Relaxed structures from a DFT study of B on Si's site at the C core of the basal 90° Shockley partial in SiC (P63mc)

They can include metastable forms and reference structures, such as a clean host or a free molecule. Learned potentials proposed many of the starting structures, and made any amorphous part.

The defect in the dipole's cell (BC448Si447, charge +1), relaxed in r2SCAN:
896
Lattice="19.5527 -20.1928 -1.5565 17.7566 20.1928 1.5522 0 0 12.3107" pbc="T T T"
B 8.874 -2.858 -0.074
C 17.581 -17.964 -0.015
Si 19.371 -17.342 -0.01
C 19.456 -15.449 -0.011
Si 15.939 -14.793 -0.011
Si 21.244 -14.824 -0.012
C 15.969 -12.901 -0.011
C 21.284 -12.922 -0.014
Si 14.205 -12.272 -0.011
Si 19.511 -12.287 -0.012
Si 24.853 -12.312 -0.02
C 14.201 -10.396 -0.012
C 19.519 -10.394 -0.011
C 24.865 -10.401 -0.015
Si 12.426 -9.786 -0.012
Si 17.74 -9.763 -0.011
Si 23.082 -9.757 -0.012
Si 28.432 -9.761 -0.016
C 12.404 -7.907 -0.017
C 17.716 -7.869 -0.01
C 23.074 -7.846 -0.01
C 28.441 -7.833 -0.009
Si 8.877 -7.375 -0.029
Si 14.164 -7.274 -0.013
Si 19.486 -7.24 -0.01
Si 24.856 -7.199 -0.009
Si 30.233 -7.205 -0.017
C 8.877 -5.532 -0.048
C 14.115 -5.39 -0.012
C 19.43 -5.349 -0.008
C 24.827 -5.287 -0.004
C 30.26 -5.289 -0.021
Si 10.607 -4.867 -0.013
Si 5.398 -4.824 -0.015
Si 15.865 -4.742 -0.008
Si 21.198 -4.706 -0.009
Si 32.08 -4.689 -0.011
Si 26.617 -4.619 0.031
C 10.451 -2.979 -0.01
C 5.477 -2.939 -0.015
C 15.754 -2.85 -0.003
C 21.081 -2.811 -0.012
C 32.164 -2.783 -0.017
Si 3.783 -2.243 0.011
Si 13.971 -2.242 0.005
Si 19.262 -2.197 -0.007
Si 24.64 -2.117 0.012
Si 30.375 -2.107 -0.029
C 13.803 -0.355 0.026
C 19.056 -0.311 -0.004
C 36.013 -0.304 -0.006
C 26.562 -2.685 0.091
C 4.06 -0.35 0.066
Si 5.935 0.233 0.121
Si 12.044 0.263 0.092
Si 27.171 0.537 0.371
Si 9.423 0.219 1.193
C 8.085 -3.078 1.306
Si 25.08 0.533 1.403
C 8.979 2.095 1.414
C 20.234 -17.981 1.531
C 22.122 -15.468 1.528
C 16.807 -15.43 1.527
Si 23.92 -14.853 1.52
Si 18.585 -14.807 1.527
C 13.326 -12.88 1.529
C 18.623 -12.911 1.527
C 23.955 -12.942 1.521
Si 16.855 -12.279 1.527
Si 22.178 -12.296 1.525
C 11.548 -10.408 1.527
C 16.857 -10.394 1.527
C 22.19 -10.396 1.527
C 27.539 -10.411 1.522
Si 9.771 -9.813 1.527
Si 15.081 -9.771 1.527
Si 20.406 -9.761 1.528
Si 25.759 -9.756 1.525
C 9.761 -7.948 1.517
C 15.056 -7.885 1.524
C 20.388 -7.861 1.529
C 25.76 -7.834 1.529
Si 11.519 -7.318 1.524
Si 16.819 -7.253 1.528
Si 22.165 -7.226 1.529
Si 27.547 -7.189 1.534
C 6.241 -5.476 1.522
C 11.491 -5.444 1.523
C 16.763 -5.366 1.529
C 22.114 -5.331 1.531
C 27.555 -5.269 1.547
Si 8.009 -4.921 1.477
Si 13.227 -4.777 1.526
Si 18.521 -4.724 1.53
Si 23.889 -4.677 1.533
Si 29.383 -4.656 1.533
C 2.887 -2.875 1.541
C 13.121 -2.885 1.522
C 18.403 -2.831 1.531
C 23.772 -2.782 1.535
C 29.454 -2.759 1.533
Si 6.384 -2.385 1.503
Si 11.335 -2.308 1.51
Si 16.602 -2.214 1.538
Si 21.936 -2.176 1.532
Si 33.117 -2.173 1.527
C 1.348 -0.319 1.548
C 21.693 -0.293 1.529
C 33.362 -0.28 1.5
Si 19.896 0.328 1.539
Si 35.162 0.337 1.523
Si 29.927 0.395 1.524
C 3.357 2.19 1.548
C 19.727 2.221 1.541
Si 5.182 2.793 1.542
Si 10.767 2.771 1.517
Si 16.165 2.828 1.546
Si 21.472 2.864 1.539
Si 31.859 2.895 1.544
C 5.252 4.692 1.533
C 10.693 4.664 1.531
C 16.073 4.716 1.542
C 21.398 4.748 1.545
C 31.922 4.782 1.543
Si 7.057 5.305 1.51
Si 12.477 5.323 1.54
Si 17.844 5.358 1.543
Si 28.427 5.458 1.549
C 7.079 7.225 1.526
C 12.446 7.229 1.54
C 17.8 7.252 1.543
C 23.119 7.281 1.548
C 28.426 7.324 1.544
Si 10.657 7.856 1.538
Si 16.016 7.873 1.543
Si 21.342 7.885 1.545
Si 26.651 7.913 1.549
C 10.658 9.772 1.541
C 16.007 9.766 1.544
C 21.327 9.763 1.543
C 26.642 9.776 1.54
Si 14.23 10.404 1.544
Si 19.556 10.394 1.544
Si 24.863 10.375 1.542
C 24.86 12.242 1.539
C 14.251 12.309 1.547
C 19.569 12.285 1.545
Si 16.039 12.93 1.547
Si 21.342 12.892 1.544
C 16.095 14.824 1.549
C 21.383 14.774 1.545
Si 17.889 15.449 1.55
Si 27.661 -2.093 1.608
C 11.15 -0.414 1.566
C 16.396 -0.327 1.557
Si 3.153 0.299 1.564
Si 14.586 0.293 1.585
C 14.393 2.184 1.551
C 30.085 2.289 1.558
C 24.912 2.385 1.551
Si 26.664 2.99 1.602
C 26.666 4.846 1.574
Si 23.149 5.402 1.551
C 18.006 17.345 1.555
Si 16.256 17.994 1.552
C 6.745 -0.544 1.741
C 28.157 -0.24 1.738
C 8.273 -0.552 2.424
Si 8.802 -2.388 2.868
C 8.873 -5.494 3.032
Si 24.681 -2.121 3.044
C 24.41 -0.238 3.001
C 30.821 -0.249 3.015
Si 22.556 0.359 3.048
Si 7.94 2.72 2.976
C 7.958 4.639 3.026
C 17.577 -17.964 3.065
Si 19.368 -17.341 3.068
C 19.454 -15.448 3.066
Si 15.95 -14.78 3.067
Si 21.242 -14.823 3.065
C 15.976 -12.894 3.067
C 21.283 -12.922 3.064
Si 14.208 -12.274 3.068
Si 19.51 -12.287 3.066
Si 24.855 -12.313 3.058
C 14.204 -10.398 3.067
C 19.518 -10.395 3.067
C 24.866 -10.402 3.063
Si 12.428 -9.791 3.064
Si 17.739 -9.764 3.067
Si 23.083 -9.757 3.066
Si 28.432 -9.761 3.065
C 12.41 -7.917 3.058
C 17.714 -7.871 3.067
C 23.074 -7.846 3.068
C 28.441 -7.833 3.074
Si 8.878 -7.354 3.053
Si 14.166 -7.278 3.062
Si 19.485 -7.241 3.068
Si 24.857 -7.201 3.068
Si 30.233 -7.206 3.076
C 14.12 -5.398 3.06
C 19.428 -5.351 3.07
C 24.829 -5.291 3.069
C 30.262 -5.29 3.084
Si 5.402 -4.829 3.069
Si 10.607 -4.833 3.053
Si 15.864 -4.743 3.067
Si 21.195 -4.708 3.069
Si 32.087 -4.696 3.074
Si 26.62 -4.622 3.075
C 5.505 -2.95 3.062
C 10.563 -2.937 3.055
C 15.75 -2.848 3.069
C 21.074 -2.816 3.069
C 32.184 -2.802 3.079
C 26.57 -2.689 3.078
Si 3.789 -2.255 3.075
Si 13.957 -2.245 3.073
Si 19.259 -2.199 3.072
Si 30.413 -2.111 3.07
C 3.975 -0.356 3.104
C 13.693 -0.361 3.13
C 19.047 -0.315 3.071
C 36.003 -0.302 3.074
Si 5.766 0.228 3.132
Si 0.504 0.32 3.091
Si 17.253 0.313 3.084
Si 32.564 0.361 3.052
C 6.074 2.122 3.061
C 11.668 2.122 3.081
C 17.075 2.206 3.081
C 22.356 2.245 3.081
C 32.712 2.256 3.076
C 27.528 2.377 3.149
Si 2.488 2.829 3.09
Si 13.462 2.788 3.088
Si 18.831 2.845 3.078
Si 24.073 2.928 3.101
Si 34.486 2.872 3.076
Si 29.278 2.999 3.093
C 13.381 4.684 3.079
C 18.744 4.731 3.081
C 24.032 4.8 3.101
C 29.301 4.852 3.083
Si 9.762 5.283 3.065
Si 15.163 5.339 3.082
Si 20.504 5.373 3.083
Si 25.784 5.443 3.108
Si 31.071 5.438 3.082
C 9.76 7.208 3.075
C 15.124 7.241 3.081
C 20.464 7.261 3.083
C 25.77 7.31 3.092
Si 7.979 7.863 3.069
Si 13.336 7.864 3.082
Si 18.685 7.878 3.082
Si 23.994 7.899 3.087
Si 29.311 7.919 3.083
C 13.332 9.768 3.083
C 18.672 9.764 3.083
C 23.981 9.765 3.082
Si 11.553 10.42 3.081
Si 16.898 10.4 3.083
Si 22.207 10.383 3.083
C 11.568 12.343 3.085
C 16.917 12.297 3.085
C 22.21 12.262 3.082
Si 18.697 12.916 3.085
Si 23.981 12.851 3.078
Si 13.365 12.952 3.084
C 18.751 14.806 3.087
C 13.411 14.852 3.085
Si 20.534 15.423 3.086
Si 15.221 15.467 3.087
C 15.329 17.366 3.088
Si 18.91 17.977 3.095
Si 11.819 0.223 3.175
Si 27.877 0.564 3.444
Si 8.341 0.205 4.274
C 8.056 -3.013 4.486
Si 29.971 0.541 4.473
C 8.801 2.074 4.496
C 20.235 -17.98 4.606
C 22.123 -15.467 4.603
C 16.805 -15.433 4.606
Si 23.921 -14.853 4.595
Si 18.584 -14.809 4.606
C 13.323 -12.886 4.608
C 18.622 -12.912 4.606
C 23.955 -12.943 4.597
Si 16.855 -12.278 4.607
Si 22.178 -12.296 4.602
C 11.549 -10.407 4.605
C 16.856 -10.393 4.607
C 22.19 -10.396 4.604
C 27.538 -10.414 4.6
Si 9.771 -9.812 4.603
Si 15.081 -9.77 4.605
Si 20.407 -9.76 4.605
Si 25.759 -9.756 4.603
C 9.762 -7.948 4.591
C 15.054 -7.884 4.604
C 20.389 -7.859 4.607
C 25.759 -7.833 4.608
Si 11.522 -7.322 4.592
Si 16.818 -7.253 4.606
Si 22.167 -7.223 4.607
Si 27.543 -7.18 4.613
C 6.252 -5.47 4.6
C 11.499 -5.455 4.584
C 16.762 -5.366 4.607
C 22.121 -5.326 4.608
C 27.533 -5.245 4.625
Si 8.012 -4.876 4.562
Si 13.24 -4.795 4.603
Si 18.519 -4.725 4.608
Si 23.9 -4.67 4.606
Si 29.338 -4.605 4.609
C 2.896 -2.869 4.618
C 13.171 -2.913 4.608
C 18.4 -2.832 4.609
C 23.806 -2.767 4.598
C 29.337 -2.631 4.605
Si 11.406 -2.364 4.621
Si 6.375 -2.31 4.6
Si 16.601 -2.215 4.611
Si 21.946 -2.174 4.602
Si 33.129 -2.174 4.609
C 1.362 -0.319 4.638
C 16.403 -0.329 4.618
C 21.694 -0.294 4.579
C 33.363 -0.281 4.607
Si 14.597 0.289 4.632
Si 19.895 0.327 4.6
Si 35.161 0.338 4.617
Si 25.12 0.386 4.6
C 3.371 2.184 4.631
C 14.401 2.182 4.619
C 19.723 2.22 4.616
C 24.96 2.284 4.633
C 30.143 2.392 4.622
Si 10.687 2.688 4.593
Si 5.202 2.777 4.622
Si 16.168 2.827 4.619
Si 21.466 2.864 4.617
Si 31.893 2.938 4.618
C 10.658 4.619 4.608
C 5.259 4.682 4.613
C 16.075 4.715 4.619
C 21.395 4.75 4.621
C 26.664 4.833 4.65
C 31.942 4.811 4.619
Si 7.064 5.293 4.588
Si 12.457 5.3 4.615
Si 17.845 5.358 4.62
Si 23.143 5.414 4.628
Si 28.427 5.447 4.632
C 7.082 7.218 4.605
C 12.437 7.217 4.617
C 17.801 7.252 4.621
C 23.115 7.288 4.626
C 28.427 7.317 4.624
Si 10.655 7.856 4.614
Si 16.016 7.872 4.62
Si 21.34 7.887 4.623
Si 26.651 7.911 4.628
C 10.657 9.772 4.619
C 16.007 9.766 4.621
C 21.325 9.764 4.622
C 26.642 9.772 4.62
Si 14.23 10.406 4.621
Si 19.555 10.394 4.622
Si 24.866 10.377 4.62
C 24.862 12.247 4.616
C 14.25 12.312 4.623
C 19.568 12.284 4.623
Si 16.039 12.931 4.624
Si 21.341 12.892 4.622
C 16.094 14.825 4.626
C 21.383 14.774 4.623
Si 17.889 15.45 4.627
C 18.004 17.348 4.633
Si 16.253 17.995 4.63
Si 27.379 -2.065 4.674
C 6.599 -0.413 4.67
Si 3.179 0.294 4.661
Si 26.67 2.972 4.676
C 11.023 -0.534 4.821
C 26.895 -0.233 4.799
C 9.484 -0.557 5.497
Si 8.968 -2.391 5.969
C 17.582 -17.964 6.141
Si 19.372 -17.342 6.145
C 19.457 -15.449 6.144
Si 15.939 -14.793 6.144
Si 21.244 -14.825 6.143
C 15.969 -12.901 6.144
C 21.284 -12.922 6.142
Si 14.205 -12.271 6.145
Si 19.511 -12.287 6.143
Si 24.854 -12.315 6.136
C 14.202 -10.395 6.144
C 19.518 -10.394 6.144
C 24.866 -10.403 6.141
Si 12.426 -9.787 6.144
Si 17.739 -9.762 6.145
Si 23.083 -9.758 6.143
Si 28.432 -9.762 6.14
C 12.405 -7.91 6.141
C 17.714 -7.868 6.146
C 23.074 -7.847 6.146
C 28.441 -7.834 6.146
Si 8.877 -7.355 6.125
Si 14.165 -7.278 6.145
Si 19.485 -7.24 6.146
Si 24.856 -7.2 6.147
Si 30.233 -7.206 6.138
C 8.883 -5.503 6.1
C 14.12 -5.399 6.148
C 19.428 -5.349 6.147
C 30.26 -5.289 6.135
Si 10.636 -4.886 6.138
Si 5.403 -4.821 6.135
Si 15.867 -4.745 6.148
Si 21.196 -4.707 6.146
Si 32.08 -4.689 6.144
C 10.646 -3.054 6.144
C 5.492 -2.934 6.133
C 21.079 -2.811 6.143
C 32.164 -2.783 6.139
Si 19.259 -2.198 6.148
Si 30.375 -2.107 6.127
C 19.056 -0.312 6.15
C 24.234 -0.262 6.103
C 36.014 -0.304 6.149
C 30.644 -0.216 6.079
Si 22.491 0.349 6.128
Si 32.498 0.372 6.124
C 11.694 2.122 6.135
Si 7.953 2.718 6.082
Si 13.473 2.8 6.148
C 7.963 4.637 6.124
Si 9.763 5.283 6.142
Si 7.979 7.859 6.147
C 24.826 -5.288 6.152
Si 26.617 -4.619 6.186
C 15.764 -2.853 6.154
C 26.562 -2.685 6.246
Si 13.983 -2.251 6.154
Si 3.791 -2.244 6.163
Si 24.64 -2.117 6.167
C 4.056 -0.351 6.219
C 13.785 -0.363 6.175
Si 11.996 0.233 6.205
Si 0.501 0.321 6.165
Si 17.246 0.312 6.16
C 6.104 2.132 6.177
C 17.071 2.204 6.159
C 22.347 2.245 6.151
C 32.7 2.258 6.155
C 27.516 2.354 6.227
Si 2.487 2.831 6.165
Si 18.83 2.841 6.157
Si 24.068 2.932 6.155
Si 29.27 2.947 6.176
Si 34.482 2.869 6.158
C 13.386 4.69 6.154
C 18.743 4.729 6.159
C 24.029 4.801 6.16
C 29.294 4.821 6.169
Si 15.166 5.342 6.155
Si 20.504 5.372 6.161
Si 25.784 5.441 6.182
Si 31.064 5.427 6.16
C 9.761 7.208 6.152
C 15.126 7.241 6.158
C 20.464 7.26 6.162
C 25.77 7.309 6.169
Si 13.337 7.862 6.155
Si 18.685 7.878 6.16
Si 23.994 7.899 6.165
Si 29.311 7.921 6.161
C 13.334 9.766 6.158
C 18.671 9.764 6.161
C 23.982 9.767 6.16
Si 11.555 10.415 6.159
Si 16.898 10.4 6.161
Si 22.209 10.385 6.16
C 11.574 12.331 6.163
C 16.917 12.298 6.163
C 22.213 12.265 6.16
Si 13.368 12.949 6.164
Si 18.697 12.917 6.163
Si 23.986 12.857 6.156
C 13.417 14.848 6.168
C 18.751 14.808 6.165
Si 20.536 15.426 6.164
Si 15.224 15.466 6.167
C 15.337 17.364 6.17
Si 18.915 17.978 6.173
Si 5.926 0.235 6.258
Si 27.171 0.537 6.526
Si 9.409 0.203 7.326
C 8.068 -3.031 7.541
Si 8.02 -4.881 7.619
Si 25.08 0.533 7.559
C 8.977 2.087 7.562
C 20.235 -17.981 7.687
C 22.123 -15.469 7.683
C 16.807 -15.43 7.682
Si 23.921 -14.855 7.676
Si 18.584 -14.807 7.682
C 13.325 -12.878 7.684
C 18.622 -12.91 7.682
C 23.955 -12.944 7.676
Si 16.855 -12.278 7.682
Si 22.178 -12.297 7.68
C 11.547 -10.404 7.685
C 16.856 -10.393 7.683
C 22.19 -10.396 7.682
C 27.54 -10.413 7.678
Si 9.769 -9.806 7.683
Si 15.08 -9.77 7.684
Si 20.406 -9.761 7.683
Si 25.76 -9.757 7.68
C 9.758 -7.936 7.674
C 15.054 -7.883 7.685
C 20.387 -7.861 7.684
C 25.761 -7.835 7.684
Si 11.522 -7.32 7.686
Si 16.818 -7.252 7.686
Si 22.165 -7.226 7.684
Si 27.547 -7.189 7.69
C 6.252 -5.46 7.674
C 11.498 -5.453 7.69
C 16.762 -5.365 7.689
C 22.114 -5.331 7.686
C 27.555 -5.269 7.702
Si 13.233 -4.78 7.685
Si 18.52 -4.724 7.688
Si 23.889 -4.677 7.688
Si 29.383 -4.656 7.688
C 2.9 -2.874 7.701
C 13.156 -2.888 7.696
C 18.401 -2.831 7.69
C 23.772 -2.783 7.69
C 29.454 -2.759 7.688
Si 6.366 -2.37 7.679
Si 11.389 -2.306 7.67
Si 16.6 -2.215 7.697
Si 21.935 -2.176 7.687
Si 33.118 -2.173 7.682
C 11.155 -0.417 7.728
C 1.349 -0.319 7.705
C 16.397 -0.328 7.708
C 21.692 -0.293 7.684
C 33.363 -0.28 7.656
Si 3.152 0.297 7.718
Si 14.589 0.291 7.723
Si 19.896 0.328 7.693
Si 35.163 0.337 7.679
Si 29.927 0.395 7.679
C 3.36 2.188 7.706
C 14.389 2.182 7.699
C 19.727 2.22 7.695
C 30.085 2.289 7.714
C 24.912 2.385 7.707
Si 5.187 2.79 7.694
Si 10.76 2.762 7.662
Si 16.163 2.826 7.697
Si 21.472 2.864 7.694
Si 31.859 2.895 7.699
C 5.255 4.688 7.691
C 10.694 4.659 7.684
C 16.072 4.715 7.696
C 21.398 4.748 7.7
C 26.666 4.847 7.73
C 31.922 4.782 7.699
Si 7.061 5.295 7.665
Si 12.476 5.32 7.692
Si 17.843 5.357 7.697
Si 23.149 5.402 7.707
Si 28.427 5.459 7.704
C 7.082 7.218 7.686
C 12.446 7.227 7.695
C 17.8 7.251 7.699
C 23.119 7.281 7.704
C 28.426 7.325 7.699
Si 10.657 7.854 7.692
Si 16.016 7.872 7.697
Si 21.342 7.885 7.701
Si 26.651 7.914 7.706
C 10.658 9.77 7.697
C 16.007 9.766 7.699
C 21.328 9.763 7.699
C 26.642 9.777 7.698
Si 14.23 10.404 7.699
Si 19.557 10.395 7.699
Si 24.865 10.379 7.698
C 24.862 12.248 7.694
C 14.251 12.309 7.702
C 19.57 12.285 7.701
Si 16.039 12.93 7.702
Si 21.344 12.894 7.699
C 16.096 14.824 7.705
C 21.386 14.776 7.7
Si 17.891 15.449 7.706
C 18.011 17.345 7.711
Si 16.259 17.994 7.708
Si 27.661 -2.093 7.763
Si 26.664 2.99 7.758
C 6.725 -0.532 7.888
C 28.157 -0.24 7.893
C 8.239 -0.53 8.565
Si 8.795 -2.37 9.106
Si 7.953 2.691 9.112
C 17.577 -17.963 9.22
Si 19.368 -17.341 9.223
C 19.454 -15.448 9.221
Si 15.95 -14.779 9.222
Si 21.241 -14.823 9.22
C 15.976 -12.893 9.222
C 21.282 -12.922 9.219
Si 14.207 -12.273 9.224
Si 19.51 -12.287 9.221
Si 24.855 -12.315 9.213
C 14.203 -10.397 9.223
C 19.518 -10.395 9.222
C 24.867 -10.403 9.219
Si 12.428 -9.788 9.223
Si 17.739 -9.764 9.223
Si 23.083 -9.758 9.221
Si 28.432 -9.761 9.22
C 12.409 -7.913 9.222
C 17.714 -7.87 9.224
C 23.074 -7.847 9.223
C 28.441 -7.833 9.229
Si 8.875 -7.337 9.208
Si 14.165 -7.273 9.224
Si 19.485 -7.241 9.224
Si 24.857 -7.201 9.223
Si 30.234 -7.205 9.231
C 8.868 -5.465 9.189
C 14.116 -5.388 9.228
C 19.428 -5.351 9.226
C 24.829 -5.291 9.224
C 30.262 -5.29 9.239
Si 5.41 -4.823 9.225
Si 10.607 -4.821 9.207
Si 15.864 -4.74 9.229
Si 21.195 -4.708 9.225
Si 32.087 -4.696 9.23
Si 26.62 -4.622 9.231
C 5.524 -2.944 9.247
C 10.559 -2.913 9.204
C 15.748 -2.847 9.239
C 21.074 -2.816 9.225
C 32.183 -2.802 9.234
C 26.57 -2.689 9.234
Si 3.797 -2.257 9.244
Si 13.957 -2.239 9.244
Si 19.259 -2.198 9.229
Si 24.681 -2.121 9.199
Si 30.413 -2.111 9.225
C 19.047 -0.314 9.226
C 36.004 -0.302 9.23
C 24.41 -0.238 9.156
C 30.821 -0.248 9.17
Si 0.505 0.32 9.247
Si 17.253 0.314 9.237
Si 22.555 0.359 9.203
Si 32.564 0.362 9.207
C 6.082 2.114 9.222
C 11.677 2.125 9.235
C 17.074 2.207 9.234
C 22.356 2.245 9.236
C 32.712 2.257 9.232
Si 2.489 2.828 9.246
Si 13.474 2.794 9.24
Si 18.831 2.845 9.232
Si 34.486 2.872 9.231
Si 29.278 3 9.249
C 7.969 4.616 9.192
C 13.384 4.686 9.234
C 18.744 4.731 9.235
C 29.301 4.853 9.239
Si 9.769 5.278 9.22
Si 15.166 5.341 9.236
Si 20.504 5.373 9.238
Si 31.071 5.439 9.237
C 9.761 7.203 9.23
C 15.125 7.241 9.237
C 20.464 7.262 9.239
C 25.77 7.311 9.248
Si 7.98 7.86 9.226
Si 13.337 7.864 9.236
Si 18.685 7.879 9.237
Si 23.994 7.901 9.243
Si 29.31 7.922 9.239
C 13.332 9.768 9.238
C 18.672 9.765 9.238
C 23.982 9.769 9.238
Si 11.553 10.42 9.236
Si 16.899 10.4 9.238
Si 22.209 10.387 9.238
C 11.568 12.343 9.24
C 16.918 12.298 9.24
C 22.214 12.268 9.237
Si 18.698 12.917 9.24
Si 23.985 12.863 9.231
Si 13.366 12.952 9.239
C 18.754 14.807 9.243
C 13.411 14.852 9.241
Si 20.539 15.424 9.242
Si 15.221 15.468 9.243
C 15.33 17.366 9.244
C 3.97 -0.358 9.265
C 13.72 -0.354 9.28
Si 5.749 0.225 9.287
Si 11.888 0.236 9.275
C 27.528 2.377 9.304
Si 24.073 2.928 9.256
C 24.032 4.8 9.257
Si 25.784 5.443 9.263
Si 18.917 17.976 9.252
Si 27.877 0.564 9.599
Si 8.274 0.178 10.321
Si 29.971 0.541 10.628
C 9.761 -7.945 10.742
C 11.485 -5.432 10.749
Si 8.019 -4.87 10.738
C 21.693 -0.294 10.734
C 8.833 2.051 10.692
Si 7.066 5.286 10.745
C 20.234 -17.979 10.761
Si 22.038 -17.361 10.764
C 22.121 -15.467 10.757
C 16.805 -15.432 10.761
Si 23.92 -14.852 10.751
Si 18.584 -14.808 10.762
C 13.322 -12.886 10.763
C 18.622 -12.911 10.761
C 23.954 -12.942 10.751
Si 16.855 -12.278 10.762
Si 22.178 -12.296 10.757
C 11.548 -10.407 10.761
C 16.856 -10.393 10.762
C 22.19 -10.396 10.759
C 27.538 -10.413 10.754
Si 9.771 -9.811 10.755
Si 15.081 -9.769 10.761
Si 20.407 -9.76 10.761
Si 25.759 -9.755 10.758
C 15.055 -7.882 10.761
C 20.389 -7.859 10.762
C 25.759 -7.832 10.763
Si 11.517 -7.312 10.752
Si 16.819 -7.252 10.762
Si 22.167 -7.223 10.762
Si 27.543 -7.179 10.768
C 6.258 -5.459 10.76
C 16.763 -5.366 10.765
C 22.121 -5.326 10.763
C 27.533 -5.245 10.78
Si 13.223 -4.775 10.765
Si 18.52 -4.724 10.765
Si 23.901 -4.67 10.762
Si 29.338 -4.605 10.764
C 8.122 -2.961 10.808
C 2.892 -2.869 10.777
C 13.109 -2.873 10.784
C 18.402 -2.831 10.767
C 23.806 -2.767 10.754
C 29.337 -2.631 10.76
Si 11.313 -2.352 10.792
Si 6.402 -2.319 10.804
Si 16.604 -2.213 10.772
Si 21.947 -2.173 10.757
Si 33.128 -2.174 10.764
Si 27.379 -2.065 10.829
C 6.599 -0.419 10.837
C 1.362 -0.319 10.795
C 16.409 -0.326 10.776
C 33.363 -0.281 10.762
Si 3.177 0.294 10.822
Si 14.611 0.298 10.79
Si 19.895 0.328 10.755
Si 35.16 0.338 10.772
Si 25.12 0.386 10.755
C 3.373 2.184 10.787
C 14.407 2.188 10.776
C 19.722 2.22 10.77
C 24.959 2.284 10.788
C 30.143 2.392 10.777
Si 10.726 2.704 10.759
Si 5.205 2.776 10.782
Si 16.173 2.831 10.774
Si 21.466 2.864 10.772
Si 31.893 2.938 10.773
Si 26.67 2.972 10.831
C 10.667 4.621 10.766
C 5.261 4.679 10.769
C 16.078 4.718 10.774
C 21.395 4.75 10.776
C 26.664 4.833 10.805
C 31.941 4.811 10.774
Si 12.466 5.305 10.771
Si 17.847 5.359 10.775
Si 23.143 5.415 10.783
Si 28.427 5.448 10.787
C 7.083 7.213 10.759
C 12.439 7.218 10.773
C 17.802 7.253 10.776
C 23.115 7.289 10.78
C 28.426 7.318 10.78
Si 10.655 7.856 10.769
Si 16.018 7.874 10.775
Si 21.34 7.889 10.778
Si 26.651 7.913 10.783
C 10.658 9.771 10.774
C 16.008 9.767 10.776
C 21.326 9.766 10.777
C 26.641 9.775 10.774
Si 14.23 10.407 10.776
Si 19.556 10.396 10.777
Si 24.866 10.382 10.775
C 14.25 12.312 10.778
C 19.57 12.286 10.779
C 24.864 12.256 10.771
Si 16.039 12.931 10.779
Si 21.344 12.895 10.777
C 16.095 14.825 10.781
C 21.39 14.778 10.78
Si 17.89 15.45 10.782
C 18.006 17.348 10.787
Si 16.254 17.995 10.784
C 11.054 -0.405 10.949
C 26.894 -0.233 10.954
C 9.694 -0.185 11.403
C 30.643 -0.216 12.235
C 24.234 -0.262 12.258
Si 0.499 0.322 12.321
Si 17.248 0.315 12.319
Si 22.491 0.349 12.284
Si 32.497 0.372 12.28
C 6.106 2.13 12.337
C 11.717 2.139 12.304
C 17.073 2.207 12.316
C 22.347 2.245 12.307
C 32.7 2.258 12.31
Si 7.95 2.715 12.263
Si 13.49 2.812 12.311
Si 18.831 2.843 12.313
Si 24.068 2.932 12.31
Si 29.27 2.947 12.331
Si 34.482 2.869 12.313
C 7.966 4.635 12.281
C 13.393 4.698 12.311
C 18.744 4.73 12.314
C 24.029 4.802 12.315
C 29.294 4.821 12.324
Si 9.765 5.285 12.301
Si 15.171 5.347 12.312
Si 20.504 5.372 12.316
Si 25.784 5.441 12.337
Si 31.064 5.427 12.315
C 9.761 7.208 12.307
C 15.128 7.245 12.313
C 20.464 7.261 12.316
C 25.769 7.309 12.324
Si 7.979 7.861 12.301
Si 13.338 7.864 12.311
Si 18.685 7.879 12.316
Si 23.993 7.9 12.319
Si 29.31 7.921 12.316
C 13.334 9.767 12.313
C 18.672 9.765 12.316
C 23.982 9.767 12.313
Si 11.556 10.415 12.314
Si 16.898 10.4 12.316
Si 22.21 10.387 12.315
C 11.574 12.332 12.318
C 16.917 12.298 12.318
C 22.216 12.27 12.315
Si 13.368 12.949 12.319
Si 18.697 12.917 12.318
Si 23.99 12.861 12.313
C 13.417 14.848 12.323
C 18.752 14.808 12.32
Si 20.536 15.426 12.32
Si 15.224 15.466 12.321
C 15.336 17.364 12.324
Si 18.913 17.978 12.329
C 27.516 2.354 12.383
